Relaxed point defects in Hf3TiO8 (P-1)

Each is one defect in a periodic cell, named by the atoms that it adds and removes. Nearby atoms may have rearranged, and its site needn't be the most stable one. Unless it was free, the lattice is the bulk crystal's, which may come from another functional.

One interstitial H atom (HHf24O64Ti8, charge +1), relaxed in r2SCAN:
97
Lattice="1.7164 -10.3785 -0.0074 -9.2295 -5.2284 0.0051 0.9972 -5.0406 -10.205" pbc="T T T"
Hf -3.957 -11.816 -10.051
Hf -3.195 -16.961 -9.998
Hf 0.98 -11.735 -10
Hf 0.116 -6.558 -9.997
O 0.252 -13.648 -9.366
O -4.792 -13.657 -9.344
H -6.078 -10.901 -9.315
O -5.68 -8.483 -9.338
O -0.623 -8.456 -9.35
O -7.179 -15.345 -8.964
O -2.126 -15.344 -8.975
O -8.008 -10.172 -8.96
O -3.039 -10.166 -8.968
O -6.696 -17.909 -8.854
O -7.558 -12.722 -8.812
O -2.481 -12.724 -8.846
O -3.368 -7.529 -8.833
O -5.428 -11.084 -8.609
O -4.47 -16.292 -8.509
O -0.289 -11.078 -8.508
O -1.131 -5.884 -8.5
Hf -3.656 -14.415 -7.865
Hf 1.377 -14.37 -7.883
Hf 0.513 -9.202 -7.871
Hf -4.528 -9.186 -7.846
Ti -5.992 -16.559 -7.421
Ti -1.813 -11.357 -7.415
Ti -2.666 -6.151 -7.42
Ti -7.022 -11.434 -7.287
O -0.315 -14.752 -6.768
O -1.187 -9.575 -6.757
O -5.357 -14.793 -6.748
O -6.233 -9.645 -6.732
O -2.557 -15.665 -6.374
O -3.097 -13.068 -6.384
O 1.953 -13.053 -6.386
O -3.451 -10.48 -6.392
O 1.609 -10.444 -6.367
O -3.969 -7.881 -6.369
O 1.097 -7.825 -6.391
O 0.732 -5.283 -6.356
O -4.969 -17.351 -6.055
O -5.826 -12.169 -6.084
O -0.792 -12.131 -6.049
O -1.656 -6.945 -6.047
Hf -6.604 -14.049 -5.296
Hf -1.562 -14.016 -5.308
Hf -7.457 -8.838 -5.295
Hf -2.432 -8.83 -5.306
Hf -4.105 -11.82 -4.912
Hf 0.937 -11.8 -4.908
Hf -4.966 -6.619 -4.896
Hf 0.043 -6.615 -4.869
O -4.89 -13.694 -4.165
O -5.743 -8.498 -4.152
O -0.702 -8.493 -4.168
O -1.552 -3.302 -4.16
O -3.111 -10.177 -3.857
O -7.287 -15.379 -3.837
O -7.621 -12.782 -3.837
O -2.583 -12.766 -3.835
O -8.156 -10.183 -3.841
O -8.481 -7.594 -3.811
O -3.431 -7.574 -3.829
O -3.966 -4.976 -3.843
O -5.369 -11.061 -3.474
O -0.309 -11.054 -3.46
O -6.217 -5.878 -3.443
O -1.168 -5.854 -3.443
Ti -3.865 -14.478 -2.793
Ti -4.727 -9.306 -2.801
Ti 0.326 -9.28 -2.794
Ti -0.523 -4.062 -2.78
Hf -7.066 -11.435 -2.351
Hf -2.013 -11.432 -2.354
Hf -2.857 -6.229 -2.358
Hf -7.917 -6.247 -2.334
O -5.398 -14.742 -1.703
O -6.252 -9.549 -1.703
O -1.206 -9.545 -1.719
O -2.061 -4.339 -1.706
O -3.177 -13.131 -1.365
O -4.024 -7.939 -1.362
O 0.998 -7.893 -1.382
O -3.545 -10.504 -1.254
O -4.391 -5.314 -1.255
O 0.164 -2.712 -1.348
O 1.488 -10.461 -1.248
O 0.639 -5.275 -1.245
O -5.918 -12.176 -0.871
O -0.885 -12.166 -0.859
O -1.745 -6.975 -0.857
O -6.776 -6.962 -0.816
Hf -6.69 -14.044 -0.238
Hf -7.517 -8.894 -0.208
Hf -2.459 -8.896 -0.228
Hf -3.343 -3.691 -0.219

One interstitial H atom (HHf24O64Ti8, charge -1), loosely relaxed in r2SCAN:
97
Lattice="1.7164 -10.3785 -0.0074 -9.2295 -5.2284 0.0051 0.9972 -5.0406 -10.205" pbc="T T T"
Hf -4.053 -11.768 -9.988
Hf 1.011 -11.745 -9.973
Hf 0.129 -6.548 -9.993
Hf -3.225 -16.944 -9.939
O -4.783 -13.672 -9.38
O -0.644 -8.43 -9.381
O 0.23 -13.638 -9.342
O -5.663 -8.485 -9.325
O -7.2 -15.336 -8.976
O -2.102 -15.318 -8.971
O -3.011 -10.132 -8.981
O -7.548 -12.728 -8.873
O -2.503 -12.699 -8.85
O -8.022 -10.165 -8.946
O -6.704 -17.934 -8.846
O -3.36 -7.506 -8.843
O -4.44 -16.276 -8.464
O -5.321 -11.127 -8.497
O -0.308 -11.056 -8.546
O -1.125 -5.871 -8.503
Hf -3.651 -14.413 -7.889
Hf 1.409 -14.355 -7.878
Hf 0.512 -9.15 -7.896
Hf -4.517 -9.228 -7.85
Ti -6.854 -11.406 -7.389
Ti -1.792 -11.339 -7.428
Ti -2.651 -6.158 -7.414
Ti -6.006 -16.513 -7.19
O -5.411 -14.699 -6.845
O -0.286 -14.744 -6.752
O -1.222 -9.532 -6.813
O -6.175 -9.684 -6.705
O -2.532 -15.671 -6.366
O -3.09 -13.097 -6.375
O 2.016 -12.983 -6.383
O -3.417 -10.503 -6.362
O 1.363 -10.343 -6.422
O -3.888 -7.904 -6.379
O 1.113 -7.788 -6.422
O 0.761 -5.221 -6.357
O -6.455 -7.156 -6.171
O -0.775 -12.121 -6.064
O -1.621 -6.93 -6.05
O -5.821 -12.195 -6.035
H -6.155 -16.211 -5.462
Hf -6.617 -14.101 -5.308
Hf -1.542 -14.008 -5.313
Hf -7.411 -8.847 -5.296
Hf -2.399 -8.842 -5.304
Hf -4.11 -11.841 -4.911
Hf 0.992 -11.755 -4.925
Hf -4.922 -6.657 -4.903
Hf 0.1 -6.592 -4.913
O -4.876 -13.75 -4.183
O -0.677 -8.482 -4.177
O -1.52 -3.278 -4.172
O -5.696 -8.538 -4.133
O -7.346 -15.346 -3.769
O -7.603 -12.782 -3.849
O -2.575 -12.772 -3.837
O -8.122 -10.19 -3.834
O -3.104 -10.174 -3.84
O -8.44 -7.601 -3.815
O -3.383 -7.566 -3.837
O -3.946 -4.971 -3.84
O -0.324 -11.053 -3.475
O -6.194 -5.909 -3.461
O -1.152 -5.847 -3.464
O -5.336 -11.112 -3.437
Ti -3.849 -14.491 -2.797
Ti -4.698 -9.325 -2.754
Ti 0.321 -9.271 -2.794
Ti -0.517 -4.07 -2.799
Hf -2.019 -11.43 -2.352
Hf -7.05 -11.465 -2.344
Hf -7.899 -6.257 -2.332
Hf -2.849 -6.232 -2.347
O -5.382 -14.758 -1.705
O -6.244 -9.584 -1.701
O -1.216 -9.55 -1.707
O -2.063 -4.341 -1.72
O -3.176 -13.129 -1.381
O -4.023 -7.939 -1.375
O 1.015 -7.924 -1.38
O 0.16 -2.729 -1.371
O -4.395 -5.317 -1.253
O 0.651 -5.3 -1.251
O -3.553 -10.504 -1.235
O 1.512 -10.483 -1.227
O -0.876 -12.156 -0.875
O -6.768 -7.006 -0.863
O -1.713 -6.98 -0.875
O -5.919 -12.195 -0.848
Hf -6.67 -14.081 -0.202
Hf -7.522 -8.91 -0.217
Hf -2.472 -8.871 -0.225
Hf -3.353 -3.674 -0.234

One interstitial H atom (HHf24O64Ti8, atomic moments summing to 0.9 μB), loosely relaxed in r2SCAN:
97
Lattice="1.7164 -10.3785 -0.0074 -9.2295 -5.2284 0.0051 0.9972 -5.0406 -10.205" pbc="T T T"
Hf -3.183 -16.969 -9.98
Hf -4.041 -11.774 -9.986
Hf 1.015 -11.745 -10.001
Hf 0.157 -6.571 -10.003
O -4.785 -13.67 -9.355
O 0.264 -13.636 -9.36
O -0.605 -8.463 -9.354
O -5.652 -8.482 -9.34
O -7.162 -15.359 -8.975
O -2.113 -15.335 -8.966
O -8.017 -10.17 -8.974
O -2.983 -10.15 -8.97
O -6.663 -17.923 -8.853
O -7.537 -12.737 -8.846
O -2.486 -12.707 -8.816
O -3.351 -7.525 -8.817
O -4.45 -16.289 -8.508
O -5.325 -11.105 -8.493
O -0.264 -11.088 -8.501
O -1.126 -5.893 -8.521
Hf -3.649 -14.405 -7.866
Hf 1.387 -14.389 -7.903
Hf -4.518 -9.234 -7.863
Hf 0.535 -9.199 -7.874
Ti -5.987 -16.551 -7.433
Ti -6.855 -11.395 -7.412
Ti -1.8 -11.354 -7.419
Ti -2.645 -6.154 -7.441
O -5.357 -14.781 -6.77
O -0.314 -14.757 -6.785
O -1.173 -9.571 -6.766
O -6.221 -9.607 -6.714
O -2.549 -15.686 -6.383
O -3.081 -13.101 -6.365
O 1.894 -13.036 -6.418
O -3.427 -10.5 -6.369
O 1.624 -10.449 -6.371
O 1.098 -7.848 -6.396
O 0.731 -5.268 -6.389
O -3.989 -7.937 -6.34
O -4.997 -17.344 -6.06
O -1.663 -6.952 -6.056
O -5.82 -12.174 -6.049
O -0.795 -12.125 -6.03
Hf -6.597 -14.041 -5.309
Hf -1.539 -14.029 -5.31
Hf -2.41 -8.854 -5.299
Hf -7.595 -8.847 -5.348
H -5.311 -9.14 -5.041
Hf -4.085 -11.861 -4.891
Hf 0.933 -11.785 -4.905
Hf -4.949 -6.607 -4.927
Hf 0.067 -6.628 -4.908
O -5.718 -8.618 -4.333
O -4.856 -13.758 -4.18
O -0.685 -8.508 -4.171
O -1.527 -3.314 -4.174
O -8.166 -10.204 -3.867
O -3.027 -10.23 -3.865
O -8.45 -7.594 -3.85
O -3.946 -5.001 -3.85
O -7.279 -15.38 -3.84
O -7.622 -12.8 -3.836
O -2.554 -12.817 -3.802
O -3.447 -7.595 -3.824
O -5.347 -11.138 -3.482
O -1.177 -5.887 -3.456
O -0.283 -11.068 -3.439
O -6.179 -5.949 -3.439
Ti -3.826 -14.501 -2.784
Ti 0.351 -9.271 -2.783
Ti -0.536 -4.116 -2.776
Ti -4.592 -9.376 -2.655
Hf -7.027 -11.445 -2.365
Hf -1.986 -11.44 -2.349
Hf -7.899 -6.267 -2.347
Hf -2.874 -6.261 -2.339
O -5.375 -14.765 -1.718
O -6.289 -9.57 -1.727
O -1.193 -9.542 -1.709
O -2.073 -4.361 -1.708
O -3.166 -13.121 -1.351
O 1.028 -7.923 -1.374
O 0.162 -2.725 -1.378
O 1.51 -10.477 -1.26
O -3.973 -7.887 -1.285
O -4.407 -5.296 -1.252
O 0.631 -5.293 -1.264
O -3.513 -10.494 -1.225
O -5.898 -12.189 -0.863
O -0.857 -12.175 -0.859
O -1.696 -6.967 -0.864
O -6.771 -6.995 -0.848
Hf -6.648 -14.083 -0.233
Hf -7.505 -8.906 -0.239
Hf -2.448 -8.86 -0.204
Hf -3.326 -3.685 -0.214

One Ti vacancy (Hf24O64Ti7), relaxed in r2SCAN:
95
Lattice="1.7164 -10.3785 -0.0074 -9.2295 -5.2284 0.0051 2.7136 -15.4191 -10.2124" pbc="T T T"
Hf -1.363 -27.447 -10.188
Hf -2.336 -22.164 -10
Hf 2.729 -22.147 -9.987
Hf 1.863 -16.954 -9.988
O 1.117 -18.837 -9.352
O -3.11 -24.155 -9.297
O 1.833 -24.058 -9.323
O -3.985 -18.733 -9.261
O -5.551 -25.708 -9.093
O -5.087 -28.466 -9.014
O -0.652 -25.823 -9.016
O -1.261 -20.551 -8.967
O -5.789 -23.12 -8.88
O -0.797 -23.125 -8.859
O -6.273 -20.605 -8.934
O -1.602 -17.928 -8.876
O -3.616 -21.465 -8.547
O 1.421 -21.478 -8.521
O 0.553 -16.27 -8.535
Hf -2.795 -19.604 -7.863
Hf 2.313 -19.592 -7.879
Hf 1.397 -14.359 -7.896
Hf -1.862 -24.699 -7.839
Ti -5.156 -21.777 -7.441
Ti -0.047 -21.697 -7.424
Ti -0.927 -16.568 -7.423
O -5.243 -16.321 -7.133
O 0.529 -19.934 -6.813
O -0.333 -14.778 -6.788
O -4.465 -20.017 -6.717
O -5.178 -14.972 -6.593
O 2.85 -18.111 -6.468
O -1.696 -20.854 -6.385
O -2.193 -18.239 -6.401
O -2.544 -15.66 -6.397
O 2.499 -15.633 -6.406
O -3.03 -13.043 -6.385
O 1.884 -13.124 -6.328
O -4.014 -22.661 -6.179
O 1.475 -10.247 -6.245
O 0.083 -17.313 -6.072
O -4.859 -17.224 -6.105
O -0.757 -12.109 -6.049
Hf -5.777 -19.205 -5.349
Hf -0.67 -19.221 -5.329
Hf -6.666 -14.004 -5.28
Hf -1.487 -13.996 -5.295
Hf 1.021 -11.751 -4.975
Hf -3.142 -16.966 -4.888
Hf 1.799 -16.943 -4.94
Hf -4.095 -11.815 -4.924
O -4.008 -18.823 -4.217
O -4.872 -13.698 -4.158
O -0.638 -8.488 -4.199
O 0.194 -13.663 -4.123
O -6.433 -20.527 -3.877
O -6.679 -17.911 -3.866
O -2.556 -12.752 -3.856
O -7.582 -12.725 -3.9
O -3.093 -10.158 -3.866
O -1.669 -17.97 -3.83
O -7.23 -15.324 -3.759
O -2.196 -15.347 -3.848
O 0.553 -16.237 -3.482
O -5.361 -11.037 -3.515
O -0.254 -11.033 -3.494
O -4.45 -16.248 -3.447
Ti -3.888 -14.516 -2.818
Ti 1.197 -14.47 -2.792
Ti -4.726 -9.266 -2.85
Ti 0.351 -9.265 -2.811
Hf -7.038 -11.437 -2.365
Hf -1.928 -11.422 -2.408
Hf -6.185 -16.629 -2.337
Hf -2.842 -6.247 -2.332
O -6.23 -9.545 -1.756
O -5.339 -14.727 -1.68
O -1.17 -9.534 -1.737
O -2.023 -4.382 -1.69
O 1.059 -7.927 -1.463
O -3.137 -13.147 -1.387
O -4.052 -7.957 -1.387
O 0.158 -2.734 -1.399
O -3.496 -10.519 -1.325
O 0.645 -5.312 -1.325
O 1.512 -10.482 -1.218
O -4.378 -5.33 -1.228
O -0.859 -12.179 -0.883
O -6.756 -7.015 -0.856
O -1.727 -7.022 -0.877
O -5.926 -12.096 -0.779
Hf -2.493 -8.897 -0.266
Hf -6.7 -14.081 -0.171
Hf -7.532 -8.929 -0.242
Hf -3.282 -3.721 -0.2
